Relaxed structures from a DFT study of Co on Pd's site in free-standing monolayer PdSe2 (pentagonal)

They can include metastable forms and reference structures, such as a clean host or a free molecule. Learned potentials proposed many of the starting structures, and made any amorphous part.

A slab (CoPd23Se48, charge -1), relaxed in HSE06:
72
Lattice="17.0428 11.6918 0 -17.0428 11.6918 0 0 0 17" pbc="T T F"
Se -1.238 1.371 7.671
Se -2.858 4.327 7.686
Se 2.842 4.298 7.726
Se -1.235 7.233 7.749
Se 4.446 7.238 7.737
Se 8.519 10.164 7.74
Se 14.227 10.172 7.721
Se 10.115 13.085 7.734
Se 10.121 7.23 7.755
Se -6.936 7.25 7.781
Se -8.54 10.157 7.827
Se -2.848 10.161 7.779
Se 2.83 10.162 7.752
Se -6.938 13.086 7.804
Se -1.247 13.085 7.783
Se 4.43 13.094 7.758
Se -8.54 15.989 7.807
Se -2.841 16.007 7.793
Se 2.835 16.028 7.787
Se 8.511 16.018 7.75
Se -1.245 18.924 7.78
Se 4.412 18.981 7.822
Se -14.183 10.278 7.897
Se -12.721 13.072 7.883
Pd -0.627 3.599 8.39
Pd 13.59 12.397 8.446
Pd 5.037 3.62 8.522
Pd -3.461 6.545 8.473
Pd 2.226 6.531 8.462
Pd 7.898 6.546 8.496
Pd -9.15 6.55 8.523
Pd -6.306 9.472 8.531
Pd -0.623 9.463 8.497
Pd 5.053 9.472 8.475
Pd 10.743 9.471 8.469
Co -14.828 12.393 8.501
Pd -3.466 12.391 8.522
Pd 2.216 12.393 8.499
Pd 7.897 12.396 8.477
Pd -6.311 15.316 8.534
Pd -0.622 15.315 8.526
Pd 5.055 15.324 8.5
Pd 10.737 15.315 8.466
Pd -3.466 18.241 8.508
Pd 2.206 18.257 8.538
Pd -0.605 21.167 8.48
Pd -11.985 9.496 8.608
Pd -9.158 12.39 8.555
Se 1.57 2.817 9.103
Se -16.933 11.716 9.119
Se -4.072 2.939 9.171
Se -5.675 5.845 9.215
Se 0.019 5.807 9.175
Se 5.677 5.864 9.222
Se -4.08 8.769 9.246
Se 1.596 8.76 9.212
Se 7.272 8.781 9.208
Se 0.001 11.692 9.24
Se 5.678 11.703 9.216
Se 11.369 11.702 9.196
Se 1.602 14.624 9.247
Se 7.279 14.626 9.219
Se -5.69 17.557 9.249
Se 5.667 17.554 9.248
Se -4.072 20.49 9.197
Se -9.753 8.768 9.311
Se -11.374 11.723 9.329
Se -5.684 11.702 9.265
Se -9.796 14.614 9.282
Se -4.087 14.623 9.261
Se -0.014 17.549 9.264
Se 1.59 20.49 9.276

A slab (CoPd23Se48, charge -1, net moment 4 μB), relaxed in HSE06:
72
Lattice="17.0428 11.6918 0 -17.0428 11.6918 0 0 0 17" pbc="T T F"
Se -12.592 13.116 7.623
Se -6.91 7.229 7.737
Se -14.201 10.126 7.688
Se -8.509 10.154 7.678
Se -2.862 10.16 7.747
Se -6.907 13.088 7.707
Se -1.252 13.076 7.742
Se -8.513 16.015 7.735
Se -2.86 16.012 7.75
Se -1.261 18.928 7.748
Se 4.438 18.905 7.722
Se -2.857 4.306 7.828
Se 2.833 4.33 7.827
Se -1.254 7.234 7.788
Se 4.442 7.24 7.792
Se 10.128 7.244 7.758
Se 2.84 10.163 7.775
Se 8.526 10.165 7.77
Se 14.162 10.178 7.802
Se 4.444 13.075 7.768
Se 10.133 13.081 7.787
Se 2.847 15.989 7.752
Se 8.531 15.996 7.756
Se -1.23 1.38 7.909
Pd -11.97 9.461 8.403
Pd -9.132 12.389 8.41
Pd 5.092 3.634 8.467
Pd -9.134 6.545 8.461
Pd -3.476 6.548 8.527
Pd 7.909 6.55 8.494
Pd 2.218 6.565 8.527
Pd -6.305 9.469 8.463
Pd -0.642 9.476 8.501
Pd 5.063 9.478 8.513
Pd 10.735 9.469 8.523
Co -14.828 12.393 8.499
Pd -3.474 12.39 8.48
Pd 2.215 12.393 8.495
Pd 7.907 12.396 8.51
Pd -6.3 15.317 8.472
Pd -0.633 15.307 8.477
Pd 5.072 15.309 8.488
Pd 10.739 15.316 8.527
Pd -3.475 18.236 8.5
Pd 2.212 18.22 8.467
Pd -0.659 21.149 8.531
Pd -0.642 3.631 8.591
Pd 13.566 12.396 8.585
Se -11.379 11.71 9.086
Se 5.695 5.859 9.245
Se -9.752 8.786 9.162
Se -4.097 8.789 9.234
Se 1.582 8.798 9.239
Se 7.291 8.773 9.241
Se -5.699 11.704 9.204
Se -0.013 11.711 9.222
Se 5.685 11.71 9.246
Se -9.727 14.606 9.197
Se -4.09 14.619 9.224
Se 1.589 14.623 9.215
Se 7.293 14.625 9.24
Se -5.693 17.542 9.237
Se -0.011 17.545 9.203
Se 5.687 17.55 9.2
Se 1.598 20.455 9.172
Se -4.1 2.94 9.314
Se 1.588 2.969 9.311
Se -5.7 5.865 9.251
Se -0.008 5.88 9.272
Se 11.34 11.698 9.287
Se -4.096 20.46 9.264
Se -0.022 23.357 9.377

A slab (CoPd23Se48, charge -2, net moment 1 μB), relaxed in r2SCAN+rVV10:
72
Lattice="16.9274 11.692 0 -16.9274 11.692 0 0 0 18" pbc="T T F"
Se -0.037 1.473 7.829
Se -8.485 10.14 8.124
Se 13.926 10.057 8.138
Se -6.863 13.077 8.118
Se -12.614 13.221 8.1
Se -2.604 4.231 8.174
Se -6.868 7.183 8.206
Se -2.748 10.144 8.223
Se -8.49 16.039 8.232
Se -2.813 15.975 8.247
Se 10.03 7.243 8.292
Se -1.271 18.914 8.276
Se -1.057 7.217 8.357
Se 8.418 10.18 8.427
Se -14.263 10.349 8.416
Se 10.084 13.017 8.433
Se -1.168 13.083 8.352
Se 8.501 15.98 8.379
Se 4.278 19.007 8.413
Se 4.393 7.277 8.534
Se 4.388 13.113 8.543
Se 2.78 16.063 8.519
Se 2.774 4.369 8.552
Se 2.792 10.187 8.584
Pd -3.307 6.492 8.886
Pd -6.255 9.432 8.883
Pd -9.086 12.385 8.852
Co -14.78 12.619 8.898
Pd -6.274 15.29 8.943
Pd -0.362 3.616 9.05
Pd -9.083 6.554 9.021
Pd -11.997 9.557 9.035
Pd -3.421 12.36 8.961
Pd 10.767 15.256 9.03
Pd -3.486 18.181 9.016
Pd -0.804 21.187 8.963
Pd 5.037 3.664 9.055
Pd 7.839 6.546 9.101
Pd 10.627 9.435 9.143
Pd -0.634 15.321 9.138
Pd -0.598 9.473 9.172
Pd 7.844 12.411 9.211
Pd 5.017 15.36 9.211
Pd 2.095 18.312 9.218
Pd 2.209 6.589 9.34
Pd 5.018 9.493 9.292
Pd 2.178 12.426 9.301
Pd 13.569 12.151 9.378
Se -5.518 5.799 9.644
Se -4.036 8.717 9.629
Se -5.658 11.659 9.622
Se -11.34 11.802 9.599
Se -3.862 2.864 9.718
Se -9.733 8.82 9.665
Se 16.1 11.872 9.669
Se -9.674 14.577 9.697
Se -4.072 14.577 9.716
Se -5.69 17.492 9.769
Se 5.633 17.621 9.844
Se -4.068 20.398 9.783
Se 5.668 5.834 9.947
Se 7.252 8.757 9.948
Se 7.259 14.661 9.924
Se -0.12 17.579 9.907
Se 1.409 20.589 9.867
Se -0.031 5.832 10.022
Se 11.25 11.637 9.994
Se -0.065 11.716 9.968
Se 5.646 11.727 10.033
Se 1.548 14.665 10.015
Se 1.562 8.809 10.102
Se 1.718 2.961 10.171

A slab (CoPd23Se48, charge -2, net moment 1 μB), relaxed in r2SCAN+rVV10:
72
Lattice="16.9274 11.692 0 -16.9274 11.692 0 0 0 18" pbc="T T F"
Se -0.04 1.545 7.691
Se -12.558 13.233 8.056
Se -6.82 13.069 8.226
Se -8.463 10.126 8.252
Se -8.468 16.033 8.311
Se -2.644 4.201 8.367
Se -6.867 7.186 8.36
Se 10.036 7.242 8.4
Se 13.903 10.083 8.382
Se -2.73 10.13 8.454
Se 8.395 10.171 8.497
Se 10.038 13.05 8.465
Se -2.8 15.983 8.465
Se 8.49 15.991 8.515
Se -1.266 18.909 8.492
Se 2.761 4.353 8.64
Se -1.068 7.189 8.613
Se 4.381 7.277 8.621
Se -14.209 10.43 8.631
Co -14.77 12.721 8.589
Se -1.157 13.088 8.602
Se 4.273 19.022 8.576
Se 4.367 13.116 8.695
Se 2.764 16.079 8.728
Se 2.762 10.184 8.765
Pd -9.054 12.38 8.94
Pd -6.245 9.428 9.039
Pd -0.358 3.588 9.133
Pd 5.037 3.657 9.091
Pd -3.33 6.472 9.112
Pd -6.263 15.284 9.066
Pd -0.803 21.214 9.087
Pd 7.838 6.539 9.178
Pd -9.083 6.561 9.173
Pd 10.598 9.45 9.247
Pd -11.964 9.563 9.194
Pd -3.415 12.356 9.176
Pd 10.745 15.253 9.179
Pd -3.493 18.191 9.209
Pd 7.826 12.403 9.288
Pd -0.589 9.45 9.411
Pd 5.002 9.487 9.413
Pd 13.541 12.223 9.41
Pd -0.628 15.337 9.375
Pd 5.007 15.364 9.365
Pd 2.096 18.338 9.405
Pd 2.213 6.574 9.478
Pd 2.176 12.425 9.503
Se 16.041 11.988 9.556
Se -11.311 11.829 9.664
Se -5.558 5.8 9.823
Se -4.044 8.701 9.839
Se -9.704 8.832 9.822
Se -5.667 11.66 9.778
Se -9.672 14.574 9.755
Se -3.871 2.903 9.948
Se -4.083 14.575 9.907
Se -5.715 17.49 9.902
Se 5.663 5.82 10.011
Se 7.246 8.746 10.031
Se 11.231 11.679 9.989
Se 7.25 14.645 10.043
Se 5.633 17.624 9.994
Se -4.123 20.394 9.98
Se 1.406 20.638 10.006
Se -0.112 17.608 10.133
Se 1.747 2.833 10.204
Se 0.008 5.752 10.2
Se -0.05 11.697 10.199
Se 5.646 11.719 10.157
Se 1.558 14.669 10.237
Se 1.582 8.787 10.309

A slab (CoPd23Se48, charge -2, net moment 3 μB), relaxed in r2SCAN+rVV10:
72
Lattice="16.9274 11.692 0 -16.9274 11.692 0 0 0 18" pbc="T T F"
Se -0.046 1.451 7.876
Se -6.858 13.066 8.006
Se -12.603 13.212 7.993
Se 13.914 10.048 8.092
Se -8.487 10.127 8.053
Se -8.485 16.038 8.097
Se -2.808 15.976 8.15
Se -2.59 4.212 8.198
Se -6.863 7.172 8.171
Se 10.037 7.244 8.172
Se -2.745 10.133 8.157
Se -1.269 18.92 8.204
Se -1.065 7.203 8.318
Se 8.423 10.192 8.33
Se -1.166 13.082 8.266
Se 8.489 15.985 8.325
Se 2.773 4.373 8.449
Se 4.393 7.283 8.403
Se -14.262 10.344 8.392
Se 10.081 13.029 8.378
Se 4.28 19.012 8.383
Se 2.789 10.196 8.483
Se 4.387 13.123 8.468
Se 2.779 16.074 8.466
Pd -6.255 9.429 8.818
Pd -9.08 12.383 8.753
Co -14.757 12.631 8.834
Pd -6.274 15.286 8.821
Pd 5.044 3.666 8.928
Pd -3.311 6.482 8.872
Pd -3.419 12.358 8.873
Pd -3.488 18.177 8.928
Pd -0.82 21.185 8.938
Pd 7.843 6.546 8.967
Pd -9.084 6.556 8.981
Pd -11.992 9.559 8.995
Pd 10.753 15.263 8.997
Pd -0.34 3.614 9.062
Pd 10.624 9.428 9.056
Pd -0.594 9.468 9.103
Pd 7.839 12.412 9.136
Pd -0.637 15.322 9.056
Pd 2.222 6.596 9.242
Pd 5.018 9.494 9.177
Pd 2.177 12.429 9.218
Pd 5.013 15.363 9.159
Pd 2.092 18.316 9.175
Pd 13.546 12.135 9.361
Se -5.659 11.664 9.532
Se -11.33 11.814 9.516
Se -5.528 5.802 9.635
Se -4.04 8.718 9.572
Se -9.725 8.827 9.619
Se -9.667 14.585 9.571
Se -4.076 14.577 9.611
Se -3.893 2.846 9.711
Se 16.036 11.848 9.702
Se -5.699 17.485 9.654
Se -4.082 20.381 9.722
Se 5.672 5.838 9.813
Se 7.25 8.751 9.827
Se -0.129 17.576 9.837
Se 5.634 17.619 9.808
Se 1.4 20.591 9.839
Se 11.232 11.62 9.938
Se -0.065 11.716 9.885
Se 5.642 11.72 9.945
Se 1.54 14.664 9.944
Se 7.253 14.657 9.867
Se -0.001 5.847 9.981
Se 1.579 8.815 10.014
Se 1.784 2.993 10.124

A slab (CoPd23Se48, charge -2, net moment 5 μB), relaxed in r2SCAN+rVV10:
72
Lattice="16.9274 11.692 0 -16.9274 11.692 0 0 0 18" pbc="T T F"
Se -0.03 1.433 7.706
Se 13.945 10.074 7.932
Se -8.488 10.126 8.034
Se -6.857 13.055 7.962
Se -12.537 13.21 7.975
Se -8.481 16.033 8.04
Se -2.802 15.969 8.045
Se 10.021 7.248 8.075
Se -2.747 10.119 8.124
Se -1.254 18.928 8.085
Se -2.601 4.199 8.218
Se -6.864 7.165 8.171
Se -1.161 13.072 8.202
Se -1.063 7.183 8.325
Se 8.409 10.194 8.282
Se 10.069 13.036 8.334
Se 8.478 15.988 8.333
Se 4.384 7.251 8.402
Se 4.39 13.118 8.441
Se 2.781 16.083 8.436
Se 4.296 19.015 8.387
Se 2.779 10.182 8.473
Se -14.251 10.378 8.508
Se 2.754 4.313 8.63
Pd -9.071 12.385 8.738
Pd -6.262 15.287 8.741
Pd -6.257 9.428 8.8
Pd -3.414 12.357 8.816
Co -14.824 12.706 8.757
Pd -3.474 18.185 8.794
Pd -0.812 21.197 8.835
Pd -3.316 6.474 8.876
Pd 7.845 6.538 8.917
Pd 10.626 9.433 8.95
Pd -0.343 3.584 9.044
Pd 5.057 3.648 8.974
Pd -9.089 6.557 8.987
Pd -11.983 9.563 9.016
Pd -0.637 15.321 8.97
Pd 10.742 15.257 8.998
Pd -0.599 9.458 9.084
Pd 7.834 12.406 9.108
Pd 5.005 15.361 9.146
Pd 2.094 18.326 9.14
Pd 5.008 9.476 9.16
Pd 13.556 12.167 9.215
Pd 2.176 12.427 9.182
Pd 2.215 6.586 9.294
Se -5.649 11.668 9.491
Se -11.322 11.827 9.523
Se -4.061 14.587 9.531
Se -5.68 17.499 9.537
Se -5.536 5.802 9.642
Se -4.04 8.721 9.556
Se -9.716 8.836 9.614
Se 16.092 11.869 9.576
Se -9.615 14.598 9.556
Se -4.057 20.402 9.565
Se -3.905 2.845 9.703
Se -0.144 17.581 9.74
Se 5.686 5.832 9.813
Se 7.255 8.743 9.785
Se 11.26 11.605 9.837
Se -0.068 11.716 9.837
Se 5.631 17.614 9.814
Se 1.355 20.582 9.827
Se 5.637 11.709 9.919
Se 7.24 14.645 9.859
Se 1.526 14.665 9.893
Se -0.007 5.813 9.979
Se 1.567 8.814 10.02
Se 1.714 2.832 10.294

A slab (CoPd23Se48, charge -2, net moment 1 μB), relaxed in r2SCAN+rVV10:
72
Lattice="16.9274 11.692 0 -16.9274 11.692 0 0 0 18" pbc="T T F"
Se -1.214 1.38 8.024
Se -2.842 4.341 8.069
Se 14.144 10.159 8.117
Se 2.836 4.304 8.155
Se -1.209 7.24 8.167
Se 4.43 7.245 8.21
Se 10.048 7.218 8.234
Se 2.791 10.172 8.203
Se 8.44 10.169 8.218
Se 4.406 13.109 8.243
Se 10.042 13.089 8.154
Se 8.426 16.044 8.246
Se -1.206 18.913 8.23
Se -6.895 7.263 8.285
Se -2.83 10.164 8.261
Se -1.221 13.083 8.255
Se -2.818 16.002 8.272
Se 2.792 16.043 8.277
Se -8.512 10.172 8.418
Se -14.09 10.296 8.434
Se -12.626 13.059 8.435
Se -6.899 13.078 8.366
Se -8.51 15.987 8.354
Se 4.399 18.996 8.361
Pd -0.619 3.596 8.794
Pd 13.513 12.389 8.835
Pd -3.428 6.539 8.923
Pd 2.212 6.525 8.929
Pd 10.672 9.47 8.926
Pd 10.662 15.318 8.918
Pd -0.593 21.162 8.94
Pd 7.825 6.55 9.025
Pd -0.608 9.455 8.973
Pd 5.009 9.48 8.967
Co -14.727 12.394 8.999
Pd -3.432 12.384 9.039
Pd 2.2 12.394 8.998
Pd 7.831 12.404 8.961
Pd -0.609 15.308 9.031
Pd 5.008 15.333 9.023
Pd -3.426 18.239 8.978
Pd 4.993 3.626 9.059
Pd -9.1 6.557 9.075
Pd -6.263 9.471 9.081
Pd -6.272 15.319 9.077
Pd 2.188 18.263 9.068
Pd -11.909 9.501 9.204
Pd -9.114 12.4 9.167
Se 1.563 2.801 9.563
Se -4.016 2.925 9.581
Se 0.001 5.793 9.635
Se -16.828 11.729 9.565
Se 11.298 11.711 9.636
Se -4.018 20.494 9.649
Se -5.633 5.834 9.714
Se 1.608 8.746 9.718
Se 7.217 8.787 9.73
Se 5.62 11.706 9.743
Se 7.229 14.625 9.737
Se 5.604 5.875 9.77
Se -4.026 8.744 9.752
Se -5.642 11.699 9.847
Se -0.005 11.68 9.753
Se -4.04 14.619 9.783
Se 1.609 14.617 9.792
Se -0.03 17.543 9.788
Se 5.609 17.549 9.83
Se -5.649 17.571 9.771
Se 1.565 20.484 9.843
Se -9.686 8.756 9.93
Se -9.745 14.629 9.885
Se -11.314 11.716 9.976

A slab (CoPd23Se48, charge -2, net moment 1 μB), relaxed in HSE06:
72
Lattice="17.0428 11.6918 0 -17.0428 11.6918 0 0 0 17" pbc="T T F"
Se -12.623 13.119 7.619
Se 2.815 4.329 7.731
Se -1.236 7.235 7.731
Se 4.455 7.247 7.737
Se -8.54 10.148 7.693
Se -2.828 10.159 7.719
Se 2.833 10.172 7.748
Se -6.919 13.094 7.693
Se -1.226 13.09 7.725
Se -8.534 16.023 7.731
Se -2.844 4.3 7.788
Se -6.935 7.225 7.757
Se 10.119 7.245 7.783
Se -14.215 10.161 7.768
Se 8.511 10.171 7.818
Se 14.218 10.178 7.847
Se 4.442 13.085 7.789
Se 10.113 13.073 7.844
Se -2.822 16.018 7.755
Se 2.831 16.003 7.779
Se 8.507 16 7.799
Se -1.239 18.936 7.793
Se 4.406 18.928 7.791
Se -1.225 1.359 7.903
Pd 5.051 3.63 8.423
Pd -6.307 9.471 8.441
Pd -9.144 12.387 8.4
Pd -3.453 12.396 8.44
Pd -0.617 3.631 8.525
Pd -9.152 6.545 8.505
Pd 7.893 6.548 8.498
Pd -3.458 6.551 8.48
Pd 2.234 6.565 8.457
Pd -11.995 9.464 8.463
Pd -0.613 9.475 8.463
Pd 5.043 9.47 8.507
Co -14.828 12.393 8.497
Pd 2.216 12.393 8.5
Pd -6.306 15.318 8.457
Pd -0.612 15.317 8.497
Pd 5.044 15.313 8.53
Pd 10.739 15.317 8.547
Pd -3.461 18.239 8.511
Pd 2.198 18.223 8.539
Pd 10.739 9.469 8.551
Pd 7.885 12.392 8.559
Pd 13.576 12.401 8.596
Pd -0.619 21.158 8.578
Se -11.386 11.734 9.091
Se 1.602 2.933 9.221
Se -5.676 5.872 9.228
Se 0.023 5.859 9.198
Se 5.67 5.852 9.213
Se -9.768 8.795 9.197
Se -4.076 8.786 9.189
Se 1.598 8.784 9.218
Se -5.681 11.713 9.152
Se -0.01 11.702 9.209
Se -9.787 14.608 9.157
Se -4.079 14.614 9.188
Se -5.686 17.541 9.228
Se -4.07 2.95 9.297
Se 7.253 8.77 9.251
Se 5.658 11.7 9.276
Se 11.352 11.696 9.307
Se 1.6 14.615 9.252
Se 7.26 14.631 9.273
Se -0.021 17.54 9.267
Se 5.669 17.554 9.257
Se -4.075 20.457 9.278
Se 1.62 20.459 9.264
Se 0.011 23.362 9.381

A slab (CoPd23Se48, charge +1, net moment 2 μB), relaxed in HSE06:
72
Lattice="17.0428 11.6918 0 -17.0428 11.6918 0 0 0 17" pbc="T T F"
Se -1.245 1.41 7.721
Se 2.865 4.332 7.744
Se -1.254 7.245 7.746
Se 14.179 10.141 7.744
Se -2.846 4.316 7.766
Se -6.922 7.235 7.757
Se 4.434 7.239 7.769
Se 10.115 7.24 7.768
Se -14.216 10.161 7.817
Se -8.53 10.172 7.764
Se -2.848 10.165 7.758
Se 2.841 10.163 7.762
Se 8.518 10.159 7.761
Se -12.621 13.072 7.827
Se -6.934 13.08 7.778
Se -1.247 13.084 7.761
Se 4.439 13.083 7.765
Se 10.119 13.088 7.754
Se -8.525 16.013 7.76
Se -2.854 16.001 7.755
Se 2.835 16.006 7.769
Se 8.519 16.005 7.769
Se -1.244 18.927 7.757
Se 4.456 18.916 7.769
Pd -0.623 3.631 8.479
Pd 5.063 3.629 8.518
Pd -9.142 6.545 8.503
Pd -3.469 6.55 8.497
Pd 2.207 6.549 8.498
Pd 7.896 6.551 8.506
Pd -11.988 9.464 8.52
Pd -6.31 9.47 8.498
Pd -0.625 9.472 8.494
Pd 5.061 9.471 8.508
Pd 10.739 9.472 8.501
Co -14.828 12.393 8.498
Pd -9.156 12.401 8.52
Pd -3.469 12.395 8.502
Pd 2.216 12.394 8.502
Pd 7.9 12.392 8.5
Pd 13.587 12.385 8.48
Pd -6.307 15.315 8.502
Pd -0.629 15.316 8.496
Pd 5.057 15.315 8.508
Pd 10.741 15.317 8.502
Pd -3.465 18.236 8.497
Pd 2.224 18.239 8.504
Pd -0.633 21.158 8.482
Se 0.009 0.022 9.174
Se -4.081 2.923 9.235
Se 1.605 2.933 9.179
Se -5.689 5.86 9.242
Se -0.025 5.871 9.232
Se 5.675 5.859 9.246
Se -9.765 8.779 9.233
Se -4.087 8.782 9.232
Se 1.597 8.782 9.234
Se 7.285 8.786 9.249
Se -5.687 11.699 9.247
Se -0.008 11.704 9.238
Se 5.679 11.703 9.242
Se 11.366 11.708 9.224
Se -4.086 14.627 9.242
Se 1.59 14.625 9.241
Se 7.279 14.622 9.244
Se -5.683 17.547 9.236
Se -0.002 17.548 9.234
Se -4.086 20.466 9.242
Se -11.366 11.685 9.279
Se -9.749 14.646 9.256
Se 5.686 17.542 9.255
Se 1.567 20.457 9.255

A slab (CoPd23Se48, charge +1, net moment 2 μB), relaxed in rev-vdW-DF2:
72
Lattice="17.0348 11.7633 0 -17.0348 11.7633 0 0 0 18" pbc="T T F"
Se -1.273 1.411 8.07
Se -2.891 4.363 8.131
Se 2.902 4.358 8.145
Se -1.254 7.302 8.137
Se -6.928 7.291 8.246
Se 4.461 7.294 8.211
Se 10.115 7.286 8.23
Se -2.859 10.241 8.196
Se 2.842 10.24 8.205
Se 8.502 10.228 8.216
Se 14.163 10.203 8.16
Se -1.238 13.171 8.218
Se 4.444 13.184 8.248
Se 10.109 13.175 8.207
Se -2.86 16.102 8.222
Se -1.237 19.038 8.222
Se -8.543 10.236 8.305
Se -6.929 13.164 8.27
Se -8.533 16.105 8.252
Se 2.833 16.132 8.295
Se 8.49 16.11 8.254
Se -12.664 13.134 8.449
Se 4.454 19.07 8.357
Se -14.18 10.312 8.497
Pd -0.648 3.642 8.822
Pd -3.467 6.592 8.947
Pd 2.216 6.572 8.919
Pd -0.627 9.525 8.941
Pd 13.575 12.46 8.915
Pd 5.07 3.65 9.042
Pd 7.893 6.59 9.009
Pd -6.301 9.528 9.016
Pd 5.06 9.532 8.995
Pd 10.733 9.53 8.981
Co -14.821 12.469 9
Pd -3.464 12.473 8.998
Pd 2.214 12.469 8.999
Pd 7.893 12.465 9
Pd -6.304 15.408 9.017
Pd -0.631 15.406 9.003
Pd 10.73 15.41 8.983
Pd -3.464 18.348 8.989
Pd -0.641 21.288 8.957
Pd -9.139 6.583 9.052
Pd -9.146 12.478 9.085
Pd 5.056 15.414 9.057
Pd 2.213 18.366 9.08
Pd -11.958 9.533 9.178
Se 1.574 2.863 9.503
Se 0.058 0.041 9.552
Se -0.025 5.868 9.642
Se -4.063 2.939 9.695
Se -4.061 8.828 9.745
Se 1.596 8.807 9.703
Se -0.015 11.754 9.749
Se 11.358 11.774 9.729
Se -4.073 20.596 9.747
Se -5.678 5.884 9.753
Se 5.666 5.901 9.777
Se 7.289 8.837 9.776
Se -5.679 11.764 9.792
Se 5.666 11.768 9.78
Se -9.734 14.735 9.839
Se -4.073 14.711 9.782
Se 1.587 14.699 9.793
Se 7.288 14.697 9.802
Se -0.032 17.644 9.787
Se -5.686 17.653 9.767
Se -9.714 8.811 9.868
Se -11.332 11.764 9.93
Se 5.683 17.636 9.862
Se 1.526 20.58 9.854

A slab (CoPd23Se48, net moment 1 μB), relaxed in rev-vdW-DF2:
72
Lattice="17.0348 11.7633 0 -17.0348 11.7633 0 0 0 18" pbc="T T F"
Se -1.238 1.401 8.149
Se 2.856 4.346 8.182
Se -2.863 4.355 8.182
Se -6.921 7.294 8.238
Se -1.24 7.289 8.207
Se 4.446 7.291 8.207
Se 10.12 7.285 8.226
Se -2.854 10.232 8.234
Se 2.829 10.233 8.218
Se 8.508 10.23 8.215
Se 14.194 10.224 8.199
Se -1.24 13.171 8.241
Se 4.438 13.179 8.231
Se 10.117 13.173 8.207
Se -8.534 16.103 8.247
Se -2.851 16.11 8.245
Se 8.502 16.117 8.228
Se -1.236 19.052 8.248
Se -8.537 10.234 8.273
Se -12.678 13.142 8.321
Se -6.928 13.168 8.263
Se 2.827 16.127 8.258
Se 4.434 19.079 8.281
Se -14.194 10.327 8.389
Pd -0.63 3.634 8.912
Pd 5.047 3.639 9.011
Pd -9.143 6.589 9.017
Pd -3.463 6.587 8.983
Pd 2.217 6.574 8.962
Pd 7.893 6.586 8.995
Pd -6.303 9.529 9.019
Pd -0.624 9.523 8.989
Pd 5.054 9.53 8.986
Pd 10.736 9.53 8.982
Co -14.82 12.47 9
Pd -9.152 12.473 9.048
Pd -3.465 12.469 9.014
Pd 2.214 12.469 9.001
Pd 7.894 12.469 8.987
Pd 13.581 12.466 8.953
Pd -6.307 15.409 9.02
Pd -0.625 15.409 9.016
Pd 5.053 15.415 9.012
Pd 10.732 15.41 8.981
Pd -3.464 18.352 9.007
Pd 2.212 18.364 9.039
Pd -0.618 21.3 8.99
Pd -11.976 9.541 9.088
Se 1.589 2.849 9.611
Se -4.069 2.942 9.728
Se -0.005 5.86 9.719
Se 1.602 8.811 9.744
Se -16.962 11.797 9.679
Se 11.357 11.771 9.738
Se -5.685 5.881 9.761
Se 5.665 5.886 9.753
Se -9.743 8.821 9.818
Se -4.073 8.821 9.773
Se 7.28 8.829 9.757
Se -5.688 11.765 9.794
Se -0.009 11.76 9.771
Se 5.669 11.767 9.761
Se -9.765 14.714 9.802
Se -4.079 14.709 9.787
Se 1.6 14.706 9.784
Se 7.283 14.706 9.767
Se -0.017 17.648 9.794
Se 5.669 17.649 9.794
Se -5.691 17.653 9.776
Se -4.072 20.599 9.754
Se 1.573 20.593 9.818
Se -11.368 11.775 9.851

A slab (CoPd23Se48, charge -1, net moment 2 μB), relaxed in rev-vdW-DF2:
72
Lattice="17.0348 11.7633 0 -17.0348 11.7633 0 0 0 18" pbc="T T F"
Se -1.262 1.393 8.156
Se -2.892 4.357 8.163
Se 2.88 4.364 8.154
Se -6.914 7.295 8.235
Se -1.26 7.296 8.184
Se 4.466 7.296 8.168
Se 10.134 7.286 8.215
Se -2.871 10.239 8.234
Se 2.839 10.241 8.212
Se 8.513 10.227 8.199
Se 14.18 10.227 8.214
Se -6.914 13.17 8.248
Se -1.249 13.174 8.238
Se 4.445 13.18 8.24
Se 10.122 13.174 8.208
Se -8.529 16.098 8.225
Se 8.503 16.117 8.22
Se -8.534 10.224 8.268
Se -12.663 13.136 8.313
Se -2.863 16.116 8.258
Se 2.834 16.124 8.292
Se -1.244 19.048 8.279
Se 4.43 19.074 8.332
Se -14.18 10.312 8.459
Pd -0.647 3.644 8.872
Pd 2.23 6.59 8.915
Pd 5.06 3.639 8.99
Pd -9.127 6.584 9.027
Pd -3.479 6.591 8.975
Pd 7.907 6.583 8.973
Pd -6.301 9.528 9.019
Pd -0.634 9.529 8.969
Pd 5.064 9.528 8.971
Pd 10.734 9.529 8.984
Co -14.821 12.469 8.999
Pd -9.131 12.467 9.036
Pd -3.475 12.478 9.017
Pd 2.214 12.469 8.998
Pd 7.903 12.461 8.982
Pd 13.56 12.472 8.966
Pd -6.306 15.41 9.015
Pd -0.635 15.41 9.026
Pd 5.062 15.409 9.03
Pd 10.73 15.411 8.983
Pd -3.478 18.356 9.026
Pd -0.632 21.299 9.009
Pd -11.959 9.531 9.128
Pd 2.199 18.349 9.083
Se 1.574 2.863 9.541
Se 0.057 0.039 9.689
Se -4.072 2.951 9.734
Se 0 5.864 9.667
Se 5.673 5.891 9.719
Se 1.595 8.815 9.705
Se 7.291 8.822 9.74
Se -5.692 5.88 9.768
Se -9.714 8.818 9.839
Se -4.074 8.822 9.781
Se -11.344 11.781 9.846
Se -5.693 11.765 9.792
Se -0.016 11.759 9.757
Se 5.678 11.765 9.759
Se 11.342 11.768 9.753
Se -9.751 14.712 9.786
Se -4.084 14.712 9.8
Se 1.59 14.697 9.785
Se 7.299 14.699 9.766
Se -0.037 17.643 9.829
Se 5.688 17.642 9.816
Se -5.705 17.652 9.783
Se -4.078 20.603 9.774
Se 1.549 20.575 9.844
